Relaxed structures from a DFT study of a vacancy of N in Si3N4 (P63/m); on the N site with 3 Si at 1.73 to 1.74 Å

They can include metastable forms, forms that only their symmetry keeps from distorting, and reference structures, such as a clean host or a free molecule. Many lattices were held, and may come from another functional. Learned potentials proposed many of the starting structures, and made any amorphous part.

A supercell with the defect (95 N and 72 Si atoms, charge -3), relaxed in r2SCAN:
167
Lattice="0 -13.173 0 11.4082 -6.5865 0 -3.8027 6.5865 11.6245" pbc="T T T"
N 8.616 -15.338 0.738
Si 5.398 -14.677 0.746
Si 10.021 -14.328 0.731
N 5.223 -12.954 0.704
N 1.383 -11.197 0.734
N 8.984 -11.2 0.717
Si -0.201 -10.487 0.741
Si 7.403 -10.477 0.707
N 0.007 -8.768 0.748
N 4.823 -8.757 0.726
N 7.613 -8.761 0.706
Si 1.598 -8.099 0.731
Si 9.206 -8.082 0.7
Si 6.225 -7.733 0.72
N 1.418 -6.375 0.723
N 5.176 -4.616 0.727
Si 3.597 -3.904 0.731
N 1.013 -2.181 0.714
N 3.801 -2.188 0.723
Si 2.414 -1.156 0.727
N 9.025 -6.36 0.751
N 6.597 -10.956 2.145
N 10.395 -17.571 2.192
Si 7.792 -15.834 2.197
N 6.212 -15.148 2.193
N 2.369 -13.381 2.178
N 9.999 -13.38 2.182
Si 5.21 -12.004 2.176
Si 2.223 -11.652 2.19
Si 9.818 -11.655 2.172
N 3.807 -10.972 2.159
Si 4.021 -9.266 2.183
N 2.437 -8.549 2.18
N 10.037 -8.548 2.164
N 6.183 -6.788 2.178
Si 1.39 -5.432 2.181
Si 8.99 -5.417 2.192
Si 6.011 -5.06 2.184
N 0.004 -4.399 2.165
N 2.789 -4.41 2.181
N 7.603 -4.385 2.193
Si 0.205 -2.679 2.166
N 8.623 -15.354 3.64
Si 10.019 -14.338 3.637
N 5.261 -12.933 3.565
N 1.38 -11.194 3.633
N 8.992 -11.196 3.615
Si -0.202 -10.5 3.644
Si 7.397 -10.484 3.618
N 0.005 -8.782 3.641
N 4.824 -8.776 3.637
N 7.616 -8.758 3.597
Si 1.604 -8.119 3.643
Si 9.2 -8.095 3.619
Si 6.22 -7.746 3.633
N 1.406 -6.393 3.627
N 9.028 -6.369 3.641
N 5.171 -4.623 3.634
Si 3.596 -3.893 3.641
N 1.01 -2.204 3.62
N 3.794 -2.183 3.627
Si 2.406 -1.161 3.639
Si 5.394 -14.626 3.694
N 6.612 -10.964 5.038
Si 2.222 -11.676 5.093
N 3.81 -11.055 5.094
Si 4.035 -9.354 5.092
N 2.449 -8.581 5.085
N -1.414 -6.798 5.086
N 6.191 -6.798 5.085
Si 1.378 -5.443 5.082
Si 8.984 -5.422 5.095
Si -1.61 -5.072 5.084
Si 6.012 -5.065 5.09
N -0.009 -4.408 5.079
N 2.784 -4.447 5.072
N 7.603 -4.391 5.093
Si 0.198 -2.686 5.081
Si 7.756 -2.645 5.101
N -1.385 -1.974 5.076
N 6.216 -1.942 5.115
N 2.265 -0.227 5.077
N -1.013 2.172 5.092
Si 5.25 -12.189 5.28
N 8.633 -15.367 6.537
N 1.372 -11.2 6.541
N 8.973 -11.209 6.538
Si -0.203 -10.502 6.544
Si 7.344 -10.532 6.538
N 0.006 -8.783 6.541
N 4.823 -8.794 6.542
N 7.6 -8.787 6.538
Si 1.612 -8.129 6.541
Si 9.181 -8.116 6.537
Si -1.391 -7.756 6.539
Si 6.214 -7.761 6.538
N 1.41 -6.399 6.533
N 9.022 -6.383 6.543
N 5.161 -4.655 6.536
Si 3.589 -3.92 6.533
N 0.978 -2.195 6.535
N 3.723 -2.247 6.533
Si 2.406 -1.174 6.537
Si 5.144 -1.101 6.537
Si 5.242 -12.185 7.799
N 3.807 -11.049 7.993
N 6.611 -10.964 8.037
Si 4.032 -9.349 7.993
N 2.446 -8.579 7.997
N -1.416 -6.799 7.992
N 6.191 -6.799 7.992
Si 1.379 -5.444 7.986
Si -1.61 -5.073 7.992
Si 6.012 -5.066 7.981
N -0.009 -4.408 7.993
N 2.785 -4.446 7.993
N 7.602 -4.39 7.989
Si 0.199 -2.687 7.989
Si 7.756 -2.644 7.973
N -1.385 -1.975 7.997
N 6.219 -1.932 7.955
N 2.265 -0.225 7.996
Si -2.425 1.165 7.991
Si 2.22 1.5 7.989
N -1.014 2.172 7.996
N 0.001 -8.782 9.443
N 4.818 -8.773 9.45
Si 1.602 -8.116 9.443
Si -1.391 -7.751 9.442
Si 6.216 -7.748 9.444
N 1.407 -6.391 9.439
N 5.174 -4.622 9.438
Si 3.597 -3.891 9.424
N 1.012 -2.2 9.447
N 3.797 -2.181 9.435
Si 5.395 -1.447 9.377
Si 2.41 -1.158 9.433
N -2.381 0.216 9.447
N 1.376 1.979 9.45
Si -0.205 2.674 9.445
N -2.784 4.4 9.435
Si 7.397 -10.487 9.456
N 7.614 -8.76 9.48
N -2.416 -4.61 9.461
Si -2.21 -1.511 9.45
N 5.257 0.245 9.514
Si 5.205 -11.999 10.902
N 3.803 -10.968 10.928
N 6.596 -10.956 10.929
Si 4.01 -9.26 10.906
N 2.426 -8.551 10.906
N -1.416 -6.795 10.897
N 6.187 -6.791 10.9
Si 1.395 -5.43 10.885
Si -1.587 -5.069 10.904
Si 6.012 -5.063 10.887
N 0.006 -4.396 10.899
N 2.792 -4.401 10.881
N 7.604 -4.39 10.894
Si 0.213 -2.682 10.9
Si 7.794 -2.662 10.877
N -1.368 -1.963 10.904
N 6.219 -1.968 10.878
N 2.372 -0.202 10.893
Si -2.42 1.167 10.897
Si 2.219 1.525 10.894
N -1.015 2.18 10.902
